Relaxed crystal structures

LaAg3Zn2 (P6/mmm), relaxed in r2SCAN:
{"group": "P6/mmm", "cell": {"a": 5.678, "c": 4.289}, "sites": [["La", "1a", 0, 0, 0], ["Zn", "2c", "1/3", "2/3", 0], ["Ag", "3g", 0.5, 0, 0.5]]}

Ba4La2Zn (I4/mmm), relaxed in r2SCAN:
{"group": "I4/mmm", "cell": {"a": 3.998, "c": 42.803}, "sites": [["Zn", "2a", 0, 0, 0], ["La", "4e", 0, 0, 0.463], ["Ba", "4e", 0, 0, 0.1173], ["Ba", "4e", 0, 0, 0.294]]}

Ba2LaHg2Zn (P4/mmm), relaxed in r2SCAN:
{"group": "P4/mmm", "cell": {"a": 4.031, "c": 12.177}, "sites": [["La", "1a", 0, 0, 0], ["Hg", "2h", 0.5, 0.5, 0.1457], ["Ba", "2g", 0, 0, 0.3301], ["Zn", "1d", 0.5, 0.5, 0.5]]}

Ba2LaAu2Zn (P4/mmm), relaxed in r2SCAN:
{"group": "P4/mmm", "cell": {"a": 3.927, "c": 11.89}, "sites": [["La", "1a", 0, 0, 0], ["Au", "2h", 0.5, 0.5, 0.1344], ["Ba", "2g", 0, 0, 0.3235], ["Zn", "1d", 0.5, 0.5, 0.5]]}

BaLaZnTl (F-43m), relaxed in r2SCAN:
{"group": "F-43m", "cell": {"a": 8.052}, "sites": [["Tl", "4a", 0, 0, 0], ["Zn", "4b", 0.5, 0.5, 0.5], ["Ba", "4c", 0.25, 0.25, 0.25], ["La", "4d", 0.75, 0.75, 0.75]]}

Ba3La2ZnPb3 (P63/mcm), relaxed in r2SCAN:
{"group": "P6_3/mcm", "cell": {"a": 10.125, "c": 7.653}, "sites": [["La", "4d", "1/3", "2/3", 0], ["Ba", "6g", 0.2722, 0, 0.25], ["Pb", "6g", 0.61, 0, 0.25], ["Zn", "2b", 0, 0, 0]]}

SrLaZnTl (F-43m), relaxed in r2SCAN:
{"group": "F-43m", "cell": {"a": 7.851}, "sites": [["Tl", "4a", 0, 0, 0], ["Zn", "4b", 0.5, 0.5, 0.5], ["Sr", "4c", 0.25, 0.25, 0.25], ["La", "4d", 0.75, 0.75, 0.75]]}

Sr2La2HgZnTl2 (P-4m2), relaxed in r2SCAN:
{"group": "P-4m2", "cell": {"a": 5.588, "c": 7.888}, "sites": [["Zn", "1a", 0, 0, 0], ["Hg", "1c", 0.5, 0.5, 0.5], ["Tl", "1b", 0.5, 0.5, 0], ["Tl", "1d", 0, 0, 0.5], ["Sr", "2g", 0, 0.5, 0.2494], ["La", "2g", 0, 0.5, 0.7564]]}

Ba2La2HgZnTl2 (P-4m2), relaxed in r2SCAN:
{"group": "P-4m2", "cell": {"a": 5.728, "c": 8.09}, "sites": [["Zn", "1a", 0, 0, 0], ["Hg", "1c", 0.5, 0.5, 0.5], ["Tl", "1b", 0.5, 0.5, 0], ["Tl", "1d", 0, 0, 0.5], ["Ba", "2g", 0, 0.5, 0.2475], ["La", "2g", 0, 0.5, 0.7564]]}

Sr2La2CdZnTl2 (P-4m2), relaxed in r2SCAN:
{"group": "P-4m2", "cell": {"a": 5.597, "c": 7.923}, "sites": [["Zn", "1a", 0, 0, 0], ["Cd", "1c", 0.5, 0.5, 0.5], ["Tl", "1b", 0.5, 0.5, 0], ["Tl", "1d", 0, 0, 0.5], ["Sr", "2g", 0, 0.5, 0.2482], ["La", "2g", 0, 0.5, 0.7604]]}

Ra2LaHg2Zn (P4/mmm), relaxed in r2SCAN:
{"group": "P4/mmm", "cell": {"a": 4.104, "c": 12.389}, "sites": [["La", "1a", 0, 0, 0], ["Hg", "2h", 0.5, 0.5, 0.1386], ["Ra", "2g", 0, 0, 0.3266], ["Zn", "1d", 0.5, 0.5, 0.5]]}

Sr2La2PtZnPb2 (P-4m2), relaxed in r2SCAN:
{"group": "P-4m2", "cell": {"a": 5.491, "c": 7.935}, "sites": [["Zn", "1a", 0, 0, 0], ["Pt", "1c", 0.5, 0.5, 0.5], ["Pb", "1b", 0.5, 0.5, 0], ["Pb", "1d", 0, 0, 0.5], ["Sr", "2g", 0, 0.5, 0.2546], ["La", "2g", 0, 0.5, 0.7239]]}

SrLaZnTl (P4/nmm), relaxed in r2SCAN:
{"group": "P4/nmm", "origin": 1, "cell": {"a": 5.562, "c": 7.893}, "sites": [["La", "2a", 0, 0, 0], ["Sr", "2b", 0, 0, 0.5], ["Zn", "2c", 0, 0.5, 0.2278], ["Tl", "2c", 0, 0.5, 0.7597]]}

SrLaZnTl (Cmcm), relaxed in r2SCAN:
{"group": "Cmcm", "cell": {"a": 3.957, "b": 29.805, "c": 4.385}, "sites": [["Zn", "4c", 0, 0.0213, 0.25], ["La", "4c", 0, 0.4368, 0.25], ["Tl", "4c", 0, 0.1251, 0.25], ["Sr", "4c", 0, 0.308, 0.25]]}

SrLaZnTl (P-1), relaxed in r2SCAN:
{"group": "P-1", "cell": {"a": 5.837, "b": 5.839, "c": 15.128, "alpha": 94.04, "beta": 95.69, "gamma": 96.17}, "sites": [["Sr", "2i", 0.2065, 0.4834, 0.3813], ["Sr", "2i", 0.2744, 0.0342, 0.6127], ["La", "2i", 0.1222, 0.4368, 0.1193], ["La", "2i", 0.3238, 0.1098, 0.8655], ["Zn", "2i", 0.1867, 0.9463, 0.0424], ["Zn", "2i", 0.4252, 0.6655, 0.9575], ["Tl", "2i", 0.2113, 0.9783, 0.2493], ["Tl", "2i", 0.3545, 0.5883, 0.7514]]}
